Relaxed structures from a DFT study of an ordered monolayer of the thiol C10H5F17S (R-SH → RS* + H*, R = 1H,1H,2H,2H-perfluorodecyl, H* on a surface anion) on bare monoclinic HfO2(-111)

They can include metastable forms, forms that only their symmetry keeps from distorting, and reference structures, such as a clean host or a free molecule. Many lattices were held, and may come from another functional. Learned potentials proposed many of the starting structures, and made any amorphous part.

A slab (30 C, 51 F, 15 H, 24 Hf, 48 O and 3 S atoms), relaxed in rev-vdW-DF2 with the first 24 atoms held:
171
Lattice="6.9255 11.0328 0 -5.6051 3.6776 0 0 0 42" pbc="T T F"
O -3.946 3.174 1
O 2.319 6.852 1
O -0.62 7.771 1.448
O 5.645 11.448 1.448
O -1.22 4.177 1.553
O -0.56 11.532 1.553
Hf -2.428 2.306 1.904
O 2.559 4.306 1.949
Hf -1.768 9.662 1.904
O 3.219 11.661 1.949
O -3.834 5.665 2.136
O 2.431 9.343 2.136
Hf -1.815 6.234 2.16
Hf 4.451 9.911 2.16
Hf 0.645 3.772 2.445
Hf -5.026 3.994 2.425
Hf 1.239 7.671 2.425
Hf 1.305 11.128 2.445
O 0.221 5.776 2.943
O 0.881 13.131 2.943
O -0.571 2.208 3.154
O 0.089 9.564 3.154
O -3.357 3.06 3.492
O 2.908 6.738 3.492
O -1.875 6.577 4.128
O 4.393 10.26 4.135
O 1.035 3.857 4.503
O 1.701 11.216 4.514
O -5.378 3.951 4.744
O 0.886 7.626 4.742
Hf -0.11 5.7 5.023
Hf 0.543 13.063 5.047
O -1.391 4.101 5.194
O 4.871 7.777 5.19
Hf -0.295 2.264 5.31
Hf 0.371 9.621 5.298
Hf -3.344 3.514 5.485
Hf 2.925 7.184 5.481
O -2.223 1.681 5.579
O -1.561 9.022 5.572
Hf -2.848 7.458 5.747
Hf 3.44 11.135 5.774
O 2.432 9.18 6.048
O -3.847 5.511 6.053
O 1.619 5.605 6.292
O 2.291 12.976 6.312
O -1.132 6.507 6.603
O 5.155 10.21 6.633
O -0.235 2.753 7.347
O 0.428 10.111 7.324
O -3.003 3.631 7.618
O 3.275 7.245 7.601
O -3.212 7.36 7.837
O 3.052 11.032 7.865
Hf -4.137 5.423 8.206
Hf 2.132 9.091 8.176
Hf 2.058 5.686 8.437
O 0.896 7.476 8.401
Hf 2.695 13.05 8.448
O -5.37 3.81 8.513
Hf -1.079 6.886 8.537
Hf 5.171 10.574 8.635
O -2.189 1.538 8.893
Hf -1.317 3.536 8.931
Hf -0.638 10.86 8.909
O 0.795 12.439 8.921
O 0.149 5.128 8.995
O -1.508 8.825 8.952
O 3.912 9.025 9.219
O -2.343 5.42 9.293
O 0.359 2.545 9.897
O 1.028 9.876 9.884
H 0.802 3.009 10.63
H 0.952 9.241 10.623
S 2.93 6.856 10.8
S -3.108 2.866 10.857
H 2.508 4.476 11.264
H 2.934 11.081 11.349
S 5.309 10.659 11.449
H -4.664 4.607 11.505
H -1.413 8.607 11.551
H 3.343 9.355 11.576
H 5.25 12.02 11.573
C 3.153 5.263 11.693
C 3.565 10.376 11.911
C -3.778 4.162 11.976
H -3.012 4.946 12.089
F 0.713 6.427 12.998
F 0.811 4.219 13.098
C 2.886 5.392 13.19
H 2.09 13.725 13.153
C -4.14 3.528 13.322
F 1.364 9.194 13.307
F 1.146 11.399 13.277
C 3.365 10.518 13.416
C 1.415 5.381 13.562
H 3.342 6.313 13.585
F -0.193 1.557 13.656
H -2.256 8.218 13.716
H -3.241 3.132 13.825
C 1.904 10.367 13.806
H 3.703 11.503 13.774
H 3.948 9.754 13.955
C -4.8 4.506 14.283
F -3.879 5.422 14.753
F 6.252 10.162 15.016
C 1.249 5.455 15.113
F -0.939 6.412 15.15
F -0.762 4.21 15.337
C 1.741 10.36 15.358
F -0.476 11.268 15.433
C -5.44 3.779 15.511
F 1.833 6.631 15.513
F 1.962 4.416 15.645
F -0.245 9.067 15.569
C -0.2 5.401 15.699
F -1.704 1.547 15.848
F 2.459 9.291 15.826
F 2.327 11.51 15.82
C 0.293 10.262 15.953
F -4.419 3.172 16.187
C -0.666 0.963 16.524
F 0.15 1.936 17.021
F 4.809 10.233 17.206
C -0.245 5.545 17.271
F -2.479 6.362 17.368
C 0.256 10.362 17.526
F -2.169 4.175 17.573
F 0.245 6.777 17.598
F 3.659 7.59 17.695
C 5.65 11.176 17.726
F 0.562 4.593 17.817
F -1.731 9.061 17.806
C -1.673 5.403 17.903
F 0.787 11.567 17.886
F 1.038 9.368 18.034
F 3.803 12.634 18.125
C -1.173 10.252 18.173
F 1.062 14.236 18.387
C 4.838 12.026 18.772
F -1.255 1.943 19.29
C -1.707 5.541 19.472
F 3.443 10.211 19.466
F 1.641 2.663 19.561
C -1.162 10.333 19.745
F -3.628 4.159 19.79
F -1.219 6.768 19.82
F -0.904 4.582 20.019
F 2.256 7.617 19.969
C 4.246 11.194 19.97
C -3.138 5.395 20.093
F 2.424 5.407 20.07
F -0.583 11.512 20.121
F -0.411 9.303 20.231
F 2.334 12.59 20.335
C 3.027 6.583 20.412
F 5.278 10.625 20.66
C 3.394 12.031 20.985
F -2.751 1.985 21.513
C -3.213 5.554 21.649
F 1.973 10.248 21.758
F -4.488 5.306 22.032
C 3.045 6.663 21.977
F -2.887 6.81 22.021
C 2.804 11.223 22.189
F -2.394 4.687 22.279
F 1.77 6.558 22.418
F 3.551 7.843 22.394
F -1.831 9.341 22.515
F 3.782 10.676 22.941
F 2.095 12.08 22.961

A slab (30 C, 51 F, 15 H, 24 Hf, 48 O and 3 S atoms), relaxed in rev-vdW-DF2 with the first 24 atoms held:
171
Lattice="6.9255 11.0328 0 -5.6051 3.6776 0 0 0 42" pbc="T T F"
O -3.946 3.174 1
O 2.319 6.852 1
O -0.62 7.771 1.448
O 5.645 11.448 1.448
O -1.22 4.177 1.553
O -0.56 11.532 1.553
Hf -2.428 2.306 1.904
O 2.559 4.306 1.949
Hf -1.768 9.662 1.904
O 3.219 11.661 1.949
O -3.834 5.665 2.136
O 2.431 9.343 2.136
Hf -1.815 6.234 2.16
Hf 4.451 9.911 2.16
Hf 0.645 3.772 2.445
Hf -5.026 3.994 2.425
Hf 1.239 7.671 2.425
Hf 1.305 11.128 2.445
O 0.221 5.776 2.943
O 0.881 13.131 2.943
O -0.571 2.208 3.154
O 0.089 9.564 3.154
O -3.357 3.06 3.492
O 2.908 6.738 3.492
O -1.88 6.578 4.129
O 4.392 10.247 4.134
O 1.027 3.848 4.501
O 1.699 11.2 4.507
O -5.376 3.951 4.743
O 0.892 7.63 4.733
Hf -0.118 5.706 5.036
Hf 0.554 13.052 5.032
O -1.393 4.108 5.223
O -0.718 11.45 5.237
Hf -0.29 2.26 5.305
Hf 0.378 9.606 5.3
Hf -3.348 3.508 5.488
Hf 2.926 7.168 5.489
O -2.226 1.672 5.565
O -1.56 9.032 5.558
Hf -2.849 7.471 5.746
Hf 3.427 11.137 5.76
O -3.832 5.51 6.067
O 2.451 9.164 6.054
O 1.617 5.611 6.268
O 2.284 12.959 6.285
O -1.098 6.607 6.606
O 5.163 10.217 6.617
O -0.253 2.7 7.332
O 0.434 10.015 7.348
O -3.006 3.588 7.618
O 3.254 7.217 7.659
O -3.185 7.374 7.842
O 3.075 11.017 7.856
Hf -4.15 5.416 8.219
Hf 2.166 9.042 8.193
O -5.37 3.802 8.501
Hf 2.007 5.647 8.499
Hf 2.727 13.032 8.477
Hf -1.116 6.912 8.567
O 0.907 7.468 8.634
Hf 5.181 10.549 8.563
O 0.018 5.102 8.691
Hf -1.32 3.514 8.898
Hf -0.569 10.84 8.931
O 0.797 12.453 8.91
O -2.147 1.489 8.965
O -1.54 8.92 9.132
O -2.363 5.419 9.3
O 3.936 9.015 9.282
O 0.394 2.651 9.868
O 1.186 9.911 9.864
H 0.972 3.279 10.384
H 1.713 10.505 10.431
S -3.432 2.75 10.838
H 0.252 0.567 10.981
S 1.997 5.229 11.045
H -0.352 5.875 11.052
H 3.302 6.961 11.479
S 4.587 7.469 11.645
C -4.625 3.849 11.703
C 0.441 5.783 11.813
H -4.066 4.705 12.111
H 0.625 6.782 12.235
H 0.6 9.481 12.206
H -1.052 8.824 12.254
H 1.156 13.178 12.446
H -0.506 3.921 12.495
F 5.051 11.414 12.513
C -0.422 9.673 12.563
C 1.598 14.114 12.829
C -0.022 4.82 12.914
F -2.049 6.058 13.083
C 6.069 11.247 13.437
H 0.833 4.491 13.525
H 2.314 13.85 13.62
F -0.423 1.48 13.793
C -0.997 5.537 13.82
C -0.406 9.843 14.084
F -2.391 3.705 14.335
F 3.021 7.158 14.264
F -2.438 8.63 14.348
F 4.825 9.427 14.307
F -0.353 6.611 14.416
H 0.077 10.786 14.381
H 0.179 9.018 14.523
C 3.816 6.115 14.711
C 5.453 10.58 14.711
F 3.477 11.934 14.745
C -1.597 4.645 14.948
F -3.485 6.008 15.371
F 0.887 13.914 15.529
F -0.565 4.004 15.573
C 4.444 11.421 15.57
C -2.448 5.4 16.023
F -1.791 1.414 16.141
F 2.856 9.729 16.095
C 3.867 6.182 16.272
F -3.77 3.512 16.627
F 1.88 4.916 16.646
F -1.659 6.346 16.61
F 1.704 7.128 16.574
F 4.466 7.367 16.61
F -0.932 8.847 16.71
C 3.73 10.586 16.705
C 2.48 6.09 17.003
F 1.959 12.113 17.103
C -3.022 4.511 17.178
F 4.679 9.873 17.375
F 0.651 2.198 17.517
C 2.929 11.421 17.768
F -1.971 3.966 17.854
C -3.923 5.299 18.2
F 1.426 9.641 18.309
F 3.784 12.292 18.376
C 2.553 6.131 18.572
F -3.161 6.272 18.775
F 0.394 7.111 18.832
F 1.526 14.56 18.778
F 0.527 4.897 18.947
F 3.165 7.294 18.948
C 2.239 10.567 18.897
F -2.293 8.761 18.995
F 0.346 11.988 19.225
C -4.534 4.42 19.346
C 1.147 6.068 19.282
F 3.208 9.929 19.615
F -0.668 2.311 19.826
C 1.369 11.395 19.903
F -3.527 3.746 19.972
C 0.29 1.554 20.434
F 2.148 12.353 20.485
F -0.043 9.573 20.599
C 1.205 6.143 20.849
F -1.147 6.706 20.896
F 5.561 10.921 20.984
F 1.168 2.37 21.088
C 0.726 10.578 21.072
F 1.726 7.353 21.213
F 2.026 5.16 21.316
C -0.431 0.698 21.528
F -0.554 4.66 21.502
C -0.196 5.974 21.546
F -0.06 11.417 21.788
F 1.673 10.074 21.889
F -5.15 3.628 22.221
F -1.045 1.546 22.386
C -0.217 6.422 23.046
F -0.149 7.766 23.151
F -1.376 6.007 23.605
F 0.816 5.874 23.726

A slab (30 C, 51 F, 15 H, 24 Hf, 48 O and 3 S atoms), relaxed in rev-vdW-DF2 with the first 24 atoms held:
171
Lattice="-11.8704 0 0 -0.6602 -7.3552 0 0 0 42" pbc="T T F"
O -4.606 -4.181 1
O -10.211 -0.504 1
O -1.94 -6.94 1.448
O -7.545 -3.262 1.448
O -8.146 -6.856 1.553
O -1.881 -3.178 1.553
O -4.367 -6.727 1.949
Hf -3.089 -5.049 1.904
O -9.972 -3.049 1.949
Hf -8.694 -1.371 1.904
O -10.76 -5.368 2.136
O -4.494 -1.69 2.136
Hf -8.74 -4.799 2.16
Hf -2.475 -1.122 2.16
Hf -6.28 -7.26 2.445
Hf -11.952 -7.039 2.425
Hf -11.885 -3.583 2.445
Hf -5.687 -3.361 2.425
O -6.705 -5.257 2.943
O -0.44 -1.579 2.943
O -1.231 -5.147 3.154
O -6.836 -1.469 3.154
O -4.018 -4.295 3.492
O -9.623 -0.617 3.492
O -8.803 -4.46 4.129
O -2.534 -0.778 4.137
O -5.884 -7.183 4.507
O -11.496 -3.494 4.509
O -12.303 -7.084 4.739
O -6.038 -3.406 4.743
Hf -7.031 -5.337 5.025
Hf -0.78 -1.648 5.047
O -8.313 -6.932 5.205
O -2.056 -3.257 5.199
Hf -0.955 -5.096 5.294
Hf -6.553 -1.413 5.312
Hf -4.007 -3.852 5.484
Hf -9.607 -0.168 5.482
O -2.883 -5.685 5.573
O -8.49 -2.002 5.567
Hf -9.771 -3.566 5.75
Hf -4.149 -7.263 5.776
O -10.764 -5.53 6.054
O -4.498 -1.852 6.06
O -5.305 -5.434 6.291
O -10.902 -1.73 6.307
O -8.038 -4.49 6.598
O -1.769 -0.834 6.64
O -0.889 -4.605 7.32
O -6.506 -0.957 7.345
O -3.688 -3.77 7.607
O -9.258 -0.073 7.62
O -10.139 -3.673 7.834
O -3.864 -0.016 7.876
Hf -11.058 -5.617 8.194
Hf -4.803 -1.949 8.21
O -12.282 -7.227 8.523
Hf -4.882 -5.371 8.456
Hf -8.02 -4.147 8.538
O -6.026 -3.562 8.545
Hf -10.471 -1.661 8.461
Hf -1.747 -0.48 8.639
O -6.824 -5.925 8.893
O -2.802 -5.835 8.885
Hf -1.971 -3.852 8.878
O -0.512 -2.274 8.921
O -8.449 -2.191 8.948
Hf -7.578 -0.146 8.937
O -9.283 -5.608 9.28
O -3.011 -2.019 9.278
O -12.185 -4.797 9.892
O -5.872 -1.071 9.881
H -11.683 -4.228 10.506
H -6.029 -1.597 10.686
S -4.016 -4.698 10.835
S -9.317 -0.775 10.887
H -6.098 -3.534 10.999
H -11.49 -6.313 11.348
S -1.268 -0.38 11.402
H -2.061 -6.387 11.513
H -9.804 -5.855 11.636
C -5.225 -3.62 11.667
C -10.55 -6.646 11.801
H -4.778 -2.624 11.796
H -3.651 -0.368 11.851
H -2.826 -1.882 12.364
C -2.769 -0.782 12.363
F -7.982 -3.699 12.816
H -5.976 -5.22 12.943
C -5.661 -4.168 13.021
C -10.752 -6.878 13.3
F -0.697 -5.312 13.31
F -6.643 -2.016 13.321
C -6.846 -3.37 13.534
H -10.769 -0.374 13.481
H -3.095 -6.485 13.717
H -4.834 -4.114 13.744
H -9.798 -7.093 13.809
F -10.543 -4.539 13.753
C -2.593 -0.219 13.772
C -11.361 -5.634 13.932
F -5.591 -7.278 14.146
H -1.704 -0.657 14.251
C -3.778 -0.462 14.687
F -4.004 -1.816 14.851
C -7.143 -3.607 15.056
F -9.151 -2.34 15.11
F -7.813 -4.796 15.16
C -11.654 -5.778 15.458
F -1.665 -4.3 15.536
F -12.463 -6.879 15.614
F -5.945 -3.728 15.71
F -7.271 -1.317 15.686
C -7.964 -2.488 15.775
F -3.873 -5.86 15.866
F -11.546 -3.462 16.021
C -4.194 -7.176 16.093
F -10.461 -6.026 16.079
C -0.478 -4.555 16.166
F -6.451 -6.618 16.597
F -2.446 -0.457 16.628
C -5.354 -7.215 17.142
C -8.253 -2.767 17.3
F -9.042 -3.874 17.391
F -10.135 -1.305 17.413
F -4.971 -1.169 17.412
C -0.765 -4.771 17.702
F -1.556 -5.872 17.841
F -2.68 -3.345 17.804
F -7.072 -3.016 17.937
C -8.953 -1.572 18.042
F -8.148 -0.475 17.951
F -4.711 -5.18 18.22
F -11.447 -5.001 18.33
F -0.706 -2.449 18.264
C -1.48 -3.561 18.415
C -5.02 -6.482 18.494
F -3.936 -7.099 19.041
F -7.251 -5.816 19.006
C -6.182 -6.466 19.552
C -9.249 -1.829 19.563
F -10.03 -2.941 19.674
F -11.216 -0.478 19.716
F -5.873 -0.397 19.84
C -1.738 -3.786 19.955
F -9.93 -6.844 20.095
F -2.49 -4.914 20.111
F -3.715 -2.451 20.104
F -8.074 -2.057 20.22
C -9.982 -0.638 20.273
F -1.768 -1.456 20.505
F -5.615 -4.412 20.614
F -0.544 -3.969 20.588
C -2.483 -2.606 20.668
C -5.813 -5.734 20.894
F -4.662 -6.268 21.395
F -8.105 -5.429 21.516
C -10.184 -0.819 21.815
C -6.902 -5.836 22.013
F -10.798 -1.989 22.091
C -2.694 -2.783 22.211
F -11.619 -7.159 22.262
F -6.996 -7.134 22.42
F -3.312 -3.949 22.498
F -9.004 -0.782 22.467
F -3.468 -1.762 22.648
F -1.517 -2.743 22.868
F -6.593 -3.656 22.996
C -6.624 -4.974 23.291
F -5.458 -5.328 23.869
F -7.629 -5.193 24.171

A slab (10 C, 17 F, 5 H, 12 Hf, 24 O and 1 S atoms), relaxed in rev-vdW-DF2 with the first 12 atoms held:
69
Lattice="6.2653 3.6776 0 -5.6051 3.6776 0 0 0 42" pbc="T T F"
O -3.946 3.174 1
O 4.985 4.093 1.448
O -1.22 4.177 1.553
Hf -2.428 2.306 1.904
O 2.559 4.306 1.949
O 1.771 1.988 2.136
Hf 3.791 2.556 2.16
Hf 0.645 3.773 2.445
Hf -5.026 3.994 2.425
O 0.221 5.776 2.943
O -0.571 2.208 3.154
O -3.358 3.061 3.492
O 3.732 2.904 4.133
O 1.039 3.854 4.505
O 0.228 0.277 4.742
Hf -0.11 5.703 5.033
O -1.391 4.103 5.193
Hf -0.29 2.267 5.306
Hf -3.344 3.508 5.485
O -2.217 1.674 5.578
Hf 2.766 3.786 5.759
O 1.77 1.831 6.057
O 1.625 5.611 6.281
O 4.493 2.849 6.625
O -0.225 2.766 7.336
O -2.991 3.594 7.609
O 2.411 3.684 7.857
Hf 1.483 1.736 8.196
O -5.358 3.806 8.478
Hf 2.061 5.681 8.465
Hf 4.526 3.208 8.576
O -2.124 1.51 8.922
Hf -1.306 3.515 8.918
O 0.129 5.12 8.959
O -2.348 5.383 9.277
O 0.393 2.574 9.88
H 0.908 3.06 10.55
S -3.343 2.719 10.8
H 0.4 0.586 10.894
F 4.323 3.335 11.562
C -4.58 3.765 11.644
H 0.689 5.563 12.125
H -4.065 4.546 12.218
C 0.83 6.565 12.565
C 5.051 3.47 12.752
F -1.178 1.134 13.047
F 2.074 3.394 13.128
F -1.491 5.11 13.538
H 1.309 6.428 13.545
C 4.256 2.757 13.885
C 2.842 3.295 14.258
F 1.399 1.408 14.586
F 2.978 4.541 14.798
F -0.577 6.527 15.015
C 2.077 2.365 15.289
F 0.392 4.039 15.393
F -0.979 1.936 15.967
F 2.968 1.743 16.109
C 1.057 3.145 16.181
C -0.008 2.231 16.879
F 1.757 3.82 17.14
F 0.585 1.069 17.281
F -3.007 2.615 17.621
F -0.882 4.228 17.883
C -0.677 2.9 18.129
C -2.056 2.275 18.517
F 4.303 4.603 18.576
F 0.161 2.773 19.196
F -2.426 2.74 19.731

A slab (10 C, 17 F, 5 H, 12 Hf, 24 O and 1 S atoms), relaxed in rev-vdW-DF2 with the first 12 atoms held:
69
Lattice="6.2653 3.6776 0 -5.6051 3.6776 0 0 0 42" pbc="T T F"
O -3.946 3.174 1
O 4.985 4.093 1.448
O -1.22 4.177 1.553
Hf -2.428 2.306 1.904
O 2.559 4.306 1.949
O 1.771 1.988 2.136
Hf 3.791 2.556 2.16
Hf 0.645 3.773 2.445
Hf -5.026 3.994 2.425
O 0.221 5.776 2.943
O -0.571 2.208 3.154
O -3.358 3.061 3.492
O 3.73 2.899 4.13
O 1.037 3.853 4.505
O 0.228 0.275 4.739
Hf -0.107 5.7 5.028
O -1.388 4.1 5.202
Hf -0.29 2.263 5.311
Hf -3.342 3.509 5.486
O -2.22 1.672 5.576
Hf 2.762 3.785 5.756
O 1.768 1.827 6.061
O 1.627 5.613 6.282
O 4.49 2.85 6.609
O -0.23 2.745 7.345
O -2.99 3.597 7.618
O 2.406 3.677 7.849
Hf 1.478 1.733 8.211
O -5.36 3.799 8.493
Hf 2.06 5.679 8.464
Hf 4.523 3.2 8.551
O -2.135 1.496 8.925
Hf -1.305 3.512 8.927
O 0.121 5.108 8.914
O -2.344 5.396 9.299
O 0.384 2.56 9.888
H 0.868 3.06 10.572
S -3.307 2.721 10.799
H 0.301 0.415 11.187
C -4.417 3.811 11.776
H 1.735 1.064 11.999
F 0.623 4.852 12.007
F -0.846 6.331 12.743
C 0.388 5.768 13.019
C -4.801 3.158 13.108
F -0.77 3.031 13.426
H -3.909 2.706 13.568
H -5.184 3.92 13.807
F -2.048 4.534 14.449
C 0.295 4.959 14.354
C -0.842 3.891 14.488
F 1.495 4.31 14.508
F 4.254 4.878 14.985
F 0.157 5.863 15.374
F 0.394 2.295 15.759
C -0.753 3.038 15.815
C -1.952 2.054 16.051
F -3.108 2.779 16.11
F 3.259 2.958 16.55
F -0.685 3.887 16.881
F -0.666 0.52 17.378
C 4.42 4.885 17.376
C 3.256 3.852 17.58
F 2.064 4.519 17.593
F -1.857 2.066 18.439
F 2.282 2.161 18.913
C 3.329 3.022 18.905
F -1.131 5.987 18.977
F 3.238 3.822 19.989

A slab (10 C, 17 F, 5 H, 12 Hf, 24 O and 1 S atoms), relaxed in rev-vdW-DF2 with the first 12 atoms held:
69
Lattice="6.2653 3.6776 0 -5.6051 3.6776 0 0 0 42" pbc="T T F"
O -3.946 3.174 1
O 4.985 4.093 1.448
O -1.22 4.177 1.553
Hf -2.428 2.306 1.904
O 2.559 4.306 1.949
O 1.771 1.988 2.136
Hf 3.791 2.556 2.16
Hf 0.645 3.773 2.445
Hf -5.026 3.994 2.425
O 0.221 5.776 2.943
O -0.571 2.208 3.154
O -3.358 3.061 3.492
O 3.735 2.908 4.126
O 1.038 3.859 4.505
O 0.228 0.277 4.741
Hf -0.108 5.705 5.028
O -1.391 4.101 5.177
Hf -0.291 2.269 5.312
Hf -3.34 3.517 5.486
O -2.214 1.676 5.591
Hf 2.764 3.787 5.748
O 1.767 1.836 6.052
O 1.632 5.615 6.289
O 4.47 2.831 6.601
O -0.221 2.798 7.347
O -2.961 3.595 7.611
O 2.415 3.698 7.839
Hf 1.487 1.748 8.196
O 0.223 0.143 8.3
Hf 2.056 5.708 8.438
Hf 4.529 3.221 8.541
Hf -1.294 3.512 8.944
O -2.17 1.491 9.015
O 0.159 5.139 8.968
O -2.32 5.396 9.254
O 0.402 2.536 9.879
H 0.408 1.946 10.658
S -3.447 3.322 10.756
H 2.088 4.625 10.97
C 2.589 5.381 11.607
H 3.584 4.977 11.845
F -0.166 6.496 11.866
F -0.138 4.311 12.257
C 0.291 5.53 12.75
C 1.798 5.54 12.909
F 3 2.312 13.167
H -4.176 2.789 13.427
H 2.034 4.701 13.581
F -2.055 4.056 14.119
C -0.426 5.788 14.118
C -1.941 5.413 14.214
F 5.313 3.446 14.402
F 0.762 2.033 14.737
F 0.234 5.073 15.084
F 2.909 3.577 15.528
C 2.982 2.211 15.559
C 1.536 1.648 15.797
F -4.01 3.96 15.836
F -1.37 2.218 16.278
F -1.846 5.51 16.613
C 0.863 2.121 17.143
F 0.926 3.48 17.236
C -0.635 1.689 17.3
F 5.557 4.005 17.251
F 1.569 1.576 18.178
C -1.328 2.135 18.631
F 3.661 5.362 18.606
F -1.347 3.48 18.748
F -0.704 1.608 19.705
